Relaxed point defects in K4SnO4 (P-1)

Each is one defect in a periodic cell, named by the atoms that it adds and removes. Nearby atoms may have rearranged, and its site needn't be the most stable one. Unless it was free, the lattice is the bulk crystal's, which may come from another functional.

F in place of one O atom (FK24O23Sn6, charge +1), relaxed in r2SCAN:
54
Lattice="-4.801 2.5936 9.2074 -9.0502 -5.9796 -0.0307 5.653 -3.4408 9.2528" pbc="T T T"
O -3.654 -1.642 1.279
Sn -3.058 -3.219 2.314
O -4.667 -4.258 2.807
K -7.028 -5.637 3.043
O -1.908 -2.781 3.846
K -1.358 -0.281 4.338
K -5.907 -3.046 4.823
K 0.521 -3.067 4.883
O -8.05 -6.516 5.398
O -5.652 -0.424 5.491
K -9.312 -3.719 6.14
K -2.847 -3.807 6.151
O -5.218 -5.088 6.374
O -2.725 0.937 6.389
Sn -4.221 -0.234 6.766
Sn -6.823 -6.126 6.881
O -6.2 -7.739 7.848
O -3.729 -1.704 7.918
K -3.646 -6.492 8.113
O -7.845 -4.933 8.091
O -1.354 -4.944 8.112
K -7.655 -0.524 8.09
K -1.054 -0.485 8.15
F -5.266 1.048 8.082
K -12.061 -3.437 8.634
K -5.621 -3.511 8.689
K 0.862 -3.483 8.653
K -9.035 -3.307 9.786
K -2.554 -3.346 9.799
K 3.878 -3.307 9.82
O -2.907 -7.925 10.316
K -7.095 -6.302 10.308
K -0.6 -6.328 10.319
O -0.344 -1.887 10.346
O -6.793 -1.797 10.326
K -4.511 -0.296 10.356
O -1.952 0.912 10.532
O -4.478 -5.077 10.585
Sn -3.895 -6.708 11.534
Sn -1.347 -0.677 11.549
O -5.534 -7.704 12.027
O -2.979 -1.662 12.083
K -5.354 -3.068 12.257
K 1.14 -3.079 12.277
O -2.662 -6.364 13.026
O -0.097 -0.308 13.021
K -2.373 -3.794 13.553
K -8.802 -3.737 13.558
K -6.717 -6.405 14.011
O -6.371 -3.877 14.611
K -1.22 -1.149 15.294
O -3.51 -2.541 15.607
Sn -5.142 -3.541 16.108
O -4.533 -5.16 17.076

F in place of one O atom (FK24O23Sn6, charge -1), loosely relaxed in r2SCAN:
54
Lattice="-4.801 2.5936 9.2074 -9.0502 -5.9796 -0.0307 5.653 -3.4408 9.2528" pbc="T T T"
O -3.521 -1.707 1.267
Sn -3.021 -3.314 2.31
O -4.657 -4.292 2.842
K -7.022 -5.707 3.09
O -1.762 -2.954 3.767
K -1.567 -0.397 4.403
K -5.926 -3.085 4.859
K 0.553 -3.12 4.934
O -5.352 -0.617 5.332
O -8.147 -6.522 5.389
K -9.452 -3.783 6.12
K -2.885 -3.731 6.13
O -5.293 -5.172 6.364
O -2.698 0.767 6.458
Sn -6.94 -6.131 6.894
Sn -4.434 -0.113 7.076
O -3.644 -1.851 7.861
O 2.576 -1.754 7.963
O -1.355 -4.978 8.091
O -7.913 -4.886 8.084
K -7.689 -0.655 8.106
K -1.16 -0.606 8.096
K -3.685 -6.443 8.178
K -12.08 -3.467 8.585
K -5.607 -3.521 8.627
K 0.86 -3.576 8.738
K 4.056 -3.286 9.557
K -9.113 -3.381 9.805
K -2.578 -3.385 9.778
K -0.6 -6.376 10.325
K -7.129 -6.321 10.341
O -6.845 -1.958 10.32
O -2.855 -7.932 10.445
O -0.361 -1.95 10.366
K -4.541 -0.407 10.403
O -4.497 -5.135 10.571
O -2.03 0.866 10.564
Sn -1.367 -0.719 11.537
Sn -3.911 -6.721 11.604
O -5.546 -7.716 12.077
O -2.966 -1.729 12.121
K -5.287 -3.138 12.234
K 1.216 -3.112 12.298
O -0.118 -0.264 12.969
O -2.7 -6.284 13.089
K -8.712 -3.79 13.67
K -2.19 -3.775 13.656
K -6.867 -6.518 14.265
O -6.231 -3.896 14.526
K -1.214 -1.055 15.288
O -3.468 -2.569 15.67
Sn -5.122 -3.575 16.1
F -8.286 -6.083 16.38
O -4.526 -5.165 17.122

F in place of one O atom (FK24O23Sn6, atomic moments summing to 0.7 μB), loosely relaxed in r2SCAN:
54
Lattice="-4.801 2.5936 9.2074 -9.0502 -5.9796 -0.0307 5.653 -3.4408 9.2528" pbc="T T T"
O -3.647 -1.615 1.315
Sn -3.035 -3.224 2.29
O -4.654 -4.231 2.823
K -7.026 -5.61 3.044
O -1.736 -2.903 3.731
K -1.409 -0.343 4.348
K -5.913 -2.996 4.838
K 0.625 -3.041 4.873
O -8.05 -6.485 5.388
O -5.901 -0.372 5.622
K -9.334 -3.743 6.146
K -2.818 -3.742 6.118
O -5.213 -5.089 6.363
O -2.711 1.004 6.437
Sn -4.118 -0.425 6.543
Sn -6.821 -6.125 6.877
O -6.199 -7.738 7.847
K -7.544 -0.525 7.983
F -5.199 0.994 8.034
K -3.649 -6.471 8.118
O -7.842 -4.942 8.095
O -1.373 -4.945 8.116
O -3.721 -1.67 8.055
K -1.112 -0.47 8.159
K -12.107 -3.493 8.61
K -5.606 -3.493 8.664
K 0.868 -3.482 8.661
K -9.06 -3.283 9.743
K 3.915 -3.357 9.776
K -2.552 -3.334 9.812
O -2.906 -7.914 10.302
K -7.1 -6.3 10.312
K -0.583 -6.342 10.308
O -6.849 -1.825 10.261
K -4.516 -0.303 10.279
O -0.325 -1.874 10.356
O -10.981 -5.037 10.544
O -4.488 -5.078 10.601
Sn -3.907 -6.722 11.532
Sn -1.339 -0.669 11.557
O -5.54 -7.738 12.002
O -2.965 -1.671 12.064
K -5.38 -2.988 12.238
K 1.098 -3.09 12.338
O -2.676 -6.399 13.027
O -0.097 -0.292 13.034
K -2.484 -3.815 13.555
K -8.786 -3.724 13.555
K -6.707 -6.423 14.02
O -6.346 -3.88 14.596
K -1.122 -1.236 15.337
O -3.531 -2.504 15.626
Sn -5.145 -3.532 16.114
O -4.545 -5.151 17.081
